Relaxed point defects in BaK12Y13SbS25 (P1)

Each is one defect in a periodic cell, named by the atoms that it adds and removes. Nearby atoms may have rearranged, and its site needn't be the most stable one. Unless it was free, the lattice is the bulk crystal's, which may come from another functional.

One S vacancy (Ba2K24S49Sb2Y26), relaxed in r2SCAN:
103
Lattice="0.0022 9.6995 -10.9984 -9.5885 -8.2936 22.0112 12.8016 -8.2845 22.0147" pbc="T T T"
K -0.796 7.655 -7.625
S 1.164 7.017 -5.108
Y 2.657 6.049 -2.937
S 0.434 4.904 -1.753
S 4.112 5.067 -0.86
K -0.002 0.01 0.019
Y 1.89 3.895 0.389
K -4.977 4.53 1.569
K 6.214 4.541 1.576
S -0.326 2.746 1.668
Sb 3.582 3.053 2.703
Y 1.143 1.739 3.822
S -3.212 3.933 4.231
S 7.987 3.946 4.228
S -1.069 0.625 5.082
K 5.418 2.249 5.229
K -5.779 2.258 5.259
K -3.69 -0.96 5.94
S 2.618 0.757 5.995
Y -1.771 2.96 6.378
Y 9.423 2.967 6.376
Y 0.425 -0.338 7.21
S -3.949 1.785 7.625
S 7.244 1.791 7.618
S -1.759 -1.516 8.437
K -6.631 0.212 8.481
K 4.563 0.215 8.472
S -0.298 1.981 8.513
S 10.896 1.987 8.513
S 1.904 -1.322 9.35
Y 8.695 0.817 9.748
Y -2.499 0.814 9.75
Y -0.287 -2.472 10.577
S 6.511 -0.4 10.947
S -4.685 -0.398 10.954
S -2.453 -3.637 11.804
K 3.84 -1.913 11.815
S -1.048 -0.146 11.897
S 10.133 -0.133 11.909
S 1.158 -3.422 12.753
Y -3.236 -1.318 13.119
Y 7.941 -1.314 13.117
Y -1.047 -4.63 13.969
S -5.473 -2.483 14.366
S 5.725 -2.465 14.371
K 0.813 -0.637 14.389
Ba -8.163 -3.928 15.287
Ba 3.026 -3.905 15.295
S -1.79 -2.291 15.28
S 9.397 -2.265 15.277
S 0.422 -5.553 16.152
Y -3.978 -3.445 16.514
Y 7.215 -3.431 16.512
S 2.783 -1.262 16.899
S -6.215 -4.586 17.73
S 4.981 -4.574 17.728
K 0.07 -2.819 17.838
K 11.261 -2.811 17.833
K 2.353 -6.198 18.635
S -2.545 -4.41 18.673
S 8.649 -4.404 18.672
Y 4.267 -2.233 19.074
Y -4.729 -5.581 19.921
Y 6.466 -5.577 19.914
S 2.049 -3.382 20.266
S -6.932 -6.747 21.105
S 4.263 -6.743 21.106
K -0.58 -4.989 21.157
K 10.606 -4.988 21.159
S 5.724 -3.221 21.152
K 1.607 -8.279 22.026
S -3.24 -6.571 22.005
S 7.946 -6.576 22.004
Y 3.511 -4.393 22.407
Y -5.449 -7.765 23.249
Y 5.727 -7.788 23.218
S 1.296 -5.535 23.681
S -7.676 -8.898 24.519
S 3.517 -8.894 24.52
K -1.397 -7.075 24.56
K 9.755 -7.079 24.573
Sb 5.219 -5.275 24.726
S -3.981 -8.742 25.432
Y 2.755 -6.552 25.834
Y 5 -9.787 26.649
Y -6.191 -9.8 26.663
S 0.543 -7.664 27.096
K -2.078 -9.256 27.955
S 4.235 -7.53 28.008
S -4.742 -10.807 28.807
S 6.457 -10.785 28.798
Y 2.036 -8.623 29.225
S -0.146 -9.807 30.452
K -2.809 -11.378 31.305
K 8.385 -11.369 31.305
S 3.511 -9.607 31.366
Y 1.32 -10.759 32.595
S -0.851 -11.914 33.823
K 5.448 -10.196 33.827
S 2.772 -11.711 34.77
Y 0.561 -12.91 35.981
S 2.03 -13.839 38.163
K 3.957 -14.488 40.654
